Relaxed crystal structures

CaNiRhP2 (I4/mmm), relaxed in r2SCAN:
{"group": "I4/mmm", "cell": {"a": 4.009, "c": 18.706}, "sites": [["Ca", "4e", 0, 0, 0.1274], ["Ni", "4e", 0, 0, 0.3054], ["Rh", "4c", 0, 0.5, 0], ["P", "4d", 0, 0.5, 0.25], ["P", "4e", 0, 0, 0.4257]]}

NiBe8 (I4/mmm), relaxed in r2SCAN:
{"group": "I4/mmm", "cell": {"a": 7.351, "c": 2.699}, "sites": [["Ni", "2a", 0, 0, 0], ["Be", "8h", 0.333, 0.333, 0], ["Be", "8i", 0.3337, 0, 0]]}

NiBe7B2 (I4/mmm), relaxed in r2SCAN:
{"group": "I4/mmm", "cell": {"a": 3.267, "c": 15.149}, "sites": [["Ni", "2a", 0, 0, 0], ["Be", "2b", 0, 0, 0.5], ["Be", "8g", 0, 0.5, 0.1067], ["Be", "4d", 0, 0.5, 0.25], ["B", "4e", 0, 0, 0.3257]]}

NiBe7B2 (I4/mmm), no spin, relaxed in r2SCAN:
{"group": "I4/mmm", "cell": {"a": 3.363, "c": 14.274}, "sites": [["Be", "2a", 0, 0, 0], ["Ni", "2b", 0, 0, 0.5], ["Be", "8g", 0, 0.5, 0.1028], ["Be", "4d", 0, 0.5, 0.25], ["B", "4e", 0, 0, 0.332]]}

NiBe7C2 (I4/mmm), relaxed in r2SCAN:
{"group": "I4/mmm", "cell": {"a": 3.074, "c": 15.609}, "sites": [["Ni", "2a", 0, 0, 0], ["Be", "2b", 0, 0, 0.5], ["Be", "8g", 0, 0.5, 0.1109], ["Be", "4d", 0, 0.5, 0.25], ["C", "4e", 0, 0, 0.3188]]}

Ni2Be12C3 (I4/mmm), no spin, relaxed in r2SCAN:
{"group": "I4/mmm", "cell": {"a": 3.074, "c": 26.909}, "sites": [["C", "2a", 0, 0, 0], ["Be", "8g", 0, 0.5, 0.0401], ["C", "4e", 0, 0, 0.4199], ["Be", "8g", 0, 0.5, 0.1208], ["Ni", "4e", 0, 0, 0.1842], ["Be", "4e", 0, 0, 0.3109], ["Be", "4d", 0, 0.5, 0.25]]}

NiBe7C2 (I4/mmm), no spin, relaxed in r2SCAN:
{"group": "I4/mmm", "cell": {"a": 3.084, "c": 15.684}, "sites": [["Be", "2a", 0, 0, 0], ["Ni", "2b", 0, 0, 0.5], ["Be", "8g", 0, 0.5, 0.1113], ["Be", "4d", 0, 0.5, 0.25], ["C", "4e", 0, 0, 0.3182]]}

Be4C (I4/mmm), no spin, relaxed in r2SCAN:
{"group": "I4/mmm", "cell": {"a": 3.067, "c": 15.636}, "sites": [["Be", "2a", 0, 0, 0], ["Be", "2b", 0, 0, 0.5], ["Be", "8g", 0, 0.5, 0.1096], ["Be", "4d", 0, 0.5, 0.25], ["C", "4e", 0, 0, 0.3183]]}

NiBe7C2 (I4/mmm), relaxed in r2SCAN:
{"group": "I4/mmm", "cell": {"a": 3.062, "c": 31.509}, "sites": [["Be", "4c", 0, 0.5, 0], ["Ni", "4e", 0, 0, 0.0586], ["Be", "4e", 0, 0, 0.4485], ["Be", "8g", 0, 0.5, 0.1126], ["C", "4e", 0, 0, 0.3527], ["Be", "8g", 0, 0.5, 0.1815], ["C", "4e", 0, 0, 0.2157], ["Be", "4d", 0, 0.5, 0.25]]}

NiBe6BC2 (I4/mmm), no spin, relaxed in r2SCAN:
{"group": "I4/mmm", "cell": {"a": 3.045, "c": 15.462}, "sites": [["Ni", "2a", 0, 0, 0], ["B", "2b", 0, 0, 0.5], ["Be", "8g", 0, 0.5, 0.109], ["Be", "4d", 0, 0.5, 0.25], ["C", "4e", 0, 0, 0.3191]]}

Ni2Be12C3 (I4/mmm), relaxed in r2SCAN:
{"group": "I4/mmm", "cell": {"a": 3.074, "c": 26.909}, "sites": [["C", "2a", 0, 0, 0], ["Be", "8g", 0, 0.5, 0.0401], ["C", "4e", 0, 0, 0.4199], ["Be", "8g", 0, 0.5, 0.1208], ["Ni", "4e", 0, 0, 0.1842], ["Be", "4e", 0, 0, 0.3109], ["Be", "4d", 0, 0.5, 0.25]]}
